Relaxed surfaces of GdNiO3 (Pnma)

Miller indices refer to the conventional cell with roughly a = 5.5 Å, b = 7.5 Å, c = 5.2 Å. A slab's termination, or an adsorbate's site, needn't be the most stable one. Unless it was free, the lattice is the bulk crystal's, which may come from another functional.

A (121) slab with O added as an adsorbate (12 Gd, 12 Ni and 37 O atoms, net moment 96 μB), relaxed in r2SCAN with the first 35 atoms held:
61
Lattice="7.5775 0 0 -0.3077 10.644 0 0 0 23.0037" pbc="T T F"
O 3.71 1.645 6.621
O 7.465 3.527 6.622
O 3.886 6.922 6.685
O -0.208 8.868 6.68
O 1.92 5.152 7.066
Gd 1.888 2.741 7.407
Gd 5.568 2.699 7.481
Ni 3.97 0.089 7.61
O 5.889 0.412 7.625
Ni 0.098 5.081 7.611
Ni -0.082 10.396 7.63
Ni 3.722 5.389 7.661
Gd 5.767 7.722 7.747
Gd 2.021 7.867 7.651
O 1.821 10.142 7.695
O 5.701 5.223 7.927
O 0.227 6.741 8.509
O 4.069 9.084 8.542
O 3.554 3.73 8.587
O 0.577 1.38 8.66
O 3.276 6.463 9.181
O 3.695 0.986 9.313
O 0.445 4.109 9.251
O 7.175 9.436 9.273
O 5.821 2.58 9.737
Gd 5.738 0.108 10.009
Gd 1.82 0.032 10.184
O 5.687 7.371 10.204
Ni 0.154 2.566 10.252
Ni 3.943 2.566 10.252
Gd 6.065 5.1 10.32
Ni 0 7.888 10.252
Ni 3.789 7.888 10.252
O 1.89 8.405 10.3
Gd 2.148 5.024 10.495
O 2.069 2.538 10.771
O 4.2 4.156 11.185
O 7.438 1.018 11.251
O 0.429 6.365 11.32
O 4.272 9.326 11.313
O 7.28 3.72 11.805
O 4.34 1.397 11.916
O -0.246 9.023 11.949
O 3.517 6.684 11.991
O 1.876 10.541 12.563
O 2.022 4.624 12.849
Gd 5.481 7.939 12.837
Gd 1.811 8.097 12.756
Ni 3.847 10.399 12.848
Ni 0.207 0.031 12.883
Ni 3.959 5.028 12.906
Ni 0.157 5.235 12.89
O 5.812 5.644 12.889
Gd 2.358 2.386 13.027
Gd 6.011 2.359 13.104
O 5.65 10.598 13.433
O 3.655 8.866 13.819
O 0.435 1.586 13.874
O 4.215 3.468 13.888
O 0.667 6.485 14.159
O -0.05 7.665 14.221

A (121) slab (12 Gd, 12 Ni and 36 O atoms, net moment 96 μB), relaxed in r2SCAN with the first 35 atoms held:
60
Lattice="7.5775 0 0 -0.3077 10.644 0 0 0 23.0037" pbc="T T F"
O 3.71 1.645 6.621
O 7.465 3.527 6.622
O 3.886 6.922 6.685
O -0.208 8.868 6.68
O 1.92 5.152 7.066
Gd 1.888 2.741 7.407
Gd 5.568 2.699 7.481
Ni 3.97 0.089 7.61
O 5.889 0.412 7.625
Ni 0.098 5.081 7.611
Ni -0.082 10.396 7.63
Ni 3.722 5.389 7.661
Gd 5.767 7.722 7.747
Gd 2.021 7.867 7.651
O 1.821 10.142 7.695
O 5.701 5.223 7.927
O 0.227 6.741 8.509
O 4.069 9.084 8.542
O 3.554 3.73 8.587
O 0.577 1.38 8.66
O 3.276 6.463 9.181
O 3.695 0.986 9.313
O 0.445 4.109 9.251
O 7.175 9.436 9.273
O 5.821 2.58 9.737
Gd 5.738 0.108 10.009
Gd 1.82 0.032 10.184
O 5.687 7.371 10.204
Ni 0.154 2.566 10.252
Ni 3.943 2.566 10.252
Gd 6.065 5.1 10.32
Ni 0 7.888 10.252
Ni 3.789 7.888 10.252
O 1.89 8.405 10.3
Gd 2.148 5.024 10.495
O 2.066 2.553 10.767
O 4.19 4.146 11.192
O 0.402 6.34 11.232
O 7.442 1.021 11.251
O 4.3 9.312 11.324
O 7.307 3.752 11.842
O 4.332 1.404 11.915
O 3.509 6.692 11.964
O -0.228 9.034 11.998
O 1.877 10.556 12.578
O 5.759 5.632 12.816
Gd 1.813 8.057 12.756
Ni 3.856 10.389 12.843
Ni 0.207 0.053 12.893
O 1.995 4.719 12.879
Ni 3.915 5.043 12.896
Ni 0.086 5.377 12.874
Gd 5.553 7.908 12.852
Gd 2.316 2.433 13.021
Gd 5.994 2.397 13.098
O 5.655 10.632 13.438
O 0.217 6.905 13.823
O 3.694 8.856 13.819
O 0.417 1.608 13.88
O 4.172 3.487 13.885

A (121) slab with Cl added as an adsorbate (1 Cl, 12 Gd, 12 Ni and 36 O atoms, net moment 95 μB), relaxed in r2SCAN with the first 35 atoms held:
61
Lattice="7.5775 0 0 -0.3077 10.644 0 0 0 23.0037" pbc="T T F"
O 3.71 1.645 6.621
O 7.465 3.527 6.622
O 3.886 6.922 6.685
O -0.208 8.868 6.68
O 1.92 5.152 7.066
Gd 1.888 2.741 7.407
Gd 5.568 2.699 7.481
Ni 3.97 0.089 7.61
O 5.889 0.412 7.625
Ni 0.098 5.081 7.611
Ni -0.082 10.396 7.63
Ni 3.722 5.389 7.661
Gd 5.767 7.722 7.747
Gd 2.021 7.867 7.651
O 1.821 10.142 7.695
O 5.701 5.223 7.927
O 0.227 6.741 8.509
O 4.069 9.084 8.542
O 3.554 3.73 8.587
O 0.577 1.38 8.66
O 3.276 6.463 9.181
O 3.695 0.986 9.313
O 0.445 4.109 9.251
O 7.175 9.436 9.273
O 5.821 2.58 9.737
Gd 5.738 0.108 10.009
Gd 1.82 0.032 10.184
O 5.687 7.371 10.204
Ni 0.154 2.566 10.252
Ni 3.943 2.566 10.252
Gd 6.065 5.1 10.32
Ni 0 7.888 10.252
Ni 3.789 7.888 10.252
O 1.89 8.405 10.3
Gd 2.148 5.024 10.495
O 2.068 2.541 10.783
O 7.45 1.01 11.234
O 4.177 4.164 11.165
O 0.399 6.329 11.219
O 4.274 9.366 11.367
O 4.366 1.399 11.904
O 7.258 3.721 11.871
O 3.505 6.716 11.894
O -0.194 8.993 11.927
O 1.893 10.478 12.508
O 5.764 5.672 12.749
Ni 0.262 0.01 12.828
Ni 3.946 5.087 12.834
Gd 5.579 7.932 12.85
Gd 1.825 8.023 12.752
O 2 4.735 12.864
Ni 0.073 5.363 12.857
Ni 3.853 10.385 12.913
Gd 2.373 2.427 13.082
Gd 5.989 2.29 13.202
O 5.751 10.494 13.372
O 0.454 1.543 13.844
O 4.232 3.627 13.829
O 0.198 6.894 13.807
O 3.702 8.778 13.803
Cl 3.864 0.881 14.873

A (121) slab with Cl added as an adsorbate (1 Cl, 12 Gd, 12 Ni and 36 O atoms, net moment 95 μB), relaxed in r2SCAN with the first 35 atoms held:
61
Lattice="7.5775 0 0 -0.3077 10.644 0 0 0 23.0037" pbc="T T F"
O 3.71 1.645 6.621
O 7.465 3.527 6.622
O 3.886 6.922 6.685
O -0.208 8.868 6.68
O 1.92 5.152 7.066
Gd 1.888 2.741 7.407
Gd 5.568 2.699 7.481
Ni 3.97 0.089 7.61
O 5.889 0.412 7.625
Ni 0.098 5.081 7.611
Ni -0.082 10.396 7.63
Ni 3.722 5.389 7.661
Gd 5.767 7.722 7.747
Gd 2.021 7.867 7.651
O 1.821 10.142 7.695
O 5.701 5.223 7.927
O 0.227 6.741 8.509
O 4.069 9.084 8.542
O 3.554 3.73 8.587
O 0.577 1.38 8.66
O 3.276 6.463 9.181
O 3.695 0.986 9.313
O 0.445 4.109 9.251
O 7.175 9.436 9.273
O 5.821 2.58 9.737
Gd 5.738 0.108 10.009
Gd 1.82 0.032 10.184
O 5.687 7.371 10.204
Ni 0.154 2.566 10.252
Ni 3.943 2.566 10.252
Gd 6.065 5.1 10.32
Ni 0 7.888 10.252
Ni 3.789 7.888 10.252
O 1.89 8.405 10.3
Gd 2.148 5.024 10.495
O 2.063 2.557 10.77
O 7.448 1.017 11.242
O 4.183 4.162 11.177
O 0.381 6.292 11.286
O 4.287 9.329 11.311
O 7.314 3.722 11.846
O 3.528 6.73 11.929
O -0.23 9.025 11.933
O 4.317 1.446 11.954
O 1.876 10.529 12.543
O 5.759 5.676 12.707
Gd 1.808 8.065 12.746
O 2.026 4.785 12.822
Ni 3.845 10.41 12.827
Ni 0.218 0.024 12.852
Ni 3.931 5.067 12.865
Ni 0.048 5.384 12.93
Gd 5.566 7.955 12.863
Gd 2.269 2.495 13.045
Gd 6.039 2.412 13.205
O 5.658 10.601 13.409
O 0.136 7.01 13.779
O 3.677 8.879 13.809
O 0.445 1.488 13.878
O 4.137 3.537 13.862
Cl 7.404 4.293 14.848
